Relaxed point defects in FePd4 (I4/m)

Each is one defect in a periodic cell, named by the atoms that it adds and removes. Nearby atoms may have rearranged, and its site needn't be the most stable one. Unless it was free, the lattice is the bulk crystal's, which may come from another functional.

One Fe vacancy (Fe9Pd40, net moment 43 μB), relaxed in r2SCAN:
49
Lattice="6.1231 -6.1231 -3.8737 -9.1847 -3.0616 1.9369 -6.1231 0 -7.7475" pbc="T T T"
Pd -5.517 -7.945 -9.688
Pd -1.808 -6.742 -9.688
Pd -4.3 -5.508 -9.684
Pd -7.373 -8.561 -7.753
Pd -9.808 -7.357 -7.752
Pd -3.675 -7.366 -7.754
Fe -6.127 -6.125 -7.75
Fe 0.002 -6.121 -7.757
Pd -8.564 -4.875 -7.749
Pd -2.439 -4.88 -7.749
Pd -4.881 -3.678 -7.741
Pd -7.362 -2.438 -7.744
Pd -5.506 -7.943 -5.821
Pd -7.947 -6.744 -5.812
Pd -1.818 -6.745 -5.809
Pd -10.434 -5.5 -5.815
Pd -4.304 -5.51 -5.809
Pd 1.823 -5.502 -5.806
Pd -12.873 -4.305 -5.812
Pd -6.742 -4.303 -5.811
Pd -0.621 -4.305 -5.809
Fe -9.181 -3.062 -5.813
Fe -3.06 -3.06 -5.809
Pd -5.493 -1.816 -5.806
Pd -3.691 -7.369 -3.878
Fe -6.125 -6.125 -3.875
Fe -0.004 -6.123 -3.871
Pd -8.564 -4.88 -3.875
Pd -2.443 -4.881 -3.874
Pd 3.689 -4.879 -3.873
Pd -11.008 -3.683 -3.879
Pd -4.881 -3.675 -3.875
Pd 1.249 -3.684 -3.869
Pd -7.366 -2.44 -3.875
Pd -1.238 -2.44 -3.872
Pd -3.678 -1.242 -3.863
Pd -1.823 -6.746 -1.94
Pd -4.304 -5.507 -1.944
Pd -6.746 -4.305 -1.936
Pd -0.621 -4.309 -1.936
Fe -9.187 -3.064 -1.927
Fe -3.057 -3.059 -1.934
Fe 3.062 -3.062 -1.937
Pd -5.509 -1.819 -1.93
Pd 0.623 -1.828 -1.933
Pd -1.812 -0.624 -1.932
Pd -4.885 -3.676 -0.001
Pd -7.376 -2.443 0.003
Pd -3.668 -1.239 0.003

One Pd vacancy (Fe10Pd39, net moment 45.8 μB), relaxed in r2SCAN:
49
Lattice="6.1231 -6.1231 -3.8737 -9.1847 -3.0616 1.9369 -6.1231 0 -7.7475" pbc="T T T"
Pd -5.554 -7.879 -9.685
Pd -1.813 -6.745 -9.7
Pd -4.286 -5.498 -9.684
Pd -7.368 -8.509 -7.808
Pd -9.782 -7.368 -7.799
Pd -3.684 -7.368 -7.76
Fe -0.003 -6.125 -7.756
Pd -8.552 -4.942 -7.787
Pd -2.424 -4.892 -7.753
Pd -7.379 -2.473 -7.764
Fe -6.124 -6.12 -7.74
Pd -4.867 -3.679 -7.748
Pd -5.502 -7.933 -5.811
Pd -7.958 -6.758 -5.821
Pd -1.833 -6.766 -5.8
Pd -10.427 -5.513 -5.821
Pd -4.289 -5.507 -5.798
Pd 1.818 -5.497 -5.812
Pd -12.861 -4.284 -5.81
Pd -6.743 -4.317 -5.818
Pd -0.63 -4.318 -5.797
Fe -9.194 -3.075 -5.834
Fe -3.051 -3.078 -5.787
Pd -5.498 -1.808 -5.821
Fe -6.122 -6.102 -3.868
Fe -0.004 -6.128 -3.87
Pd -8.572 -4.89 -3.875
Pd 3.678 -4.87 -3.878
Pd -11.008 -3.677 -3.88
Pd -4.868 -3.679 -3.873
Pd 1.237 -3.676 -3.863
Pd -1.257 -2.466 -3.856
Pd -7.368 -2.446 -3.889
Pd -3.685 -1.226 -3.882
Pd -3.663 -7.366 -3.828
Pd -2.42 -4.946 -3.822
Fe -3.054 -9.17 -1.94
Pd -4.295 -5.504 -1.933
Pd -0.614 -4.398 -1.928
Pd -6.751 -4.287 -1.929
Fe -9.186 -3.074 -1.932
Fe -3.059 -3.076 -1.946
Pd -5.512 -1.813 -1.935
Pd 0.617 -1.812 -1.928
Pd -1.819 -0.614 -1.936
Fe -6.118 -6.108 0
Pd -4.878 -3.671 0.008
Pd -3.687 -1.238 0
Pd -7.375 -2.388 0.066
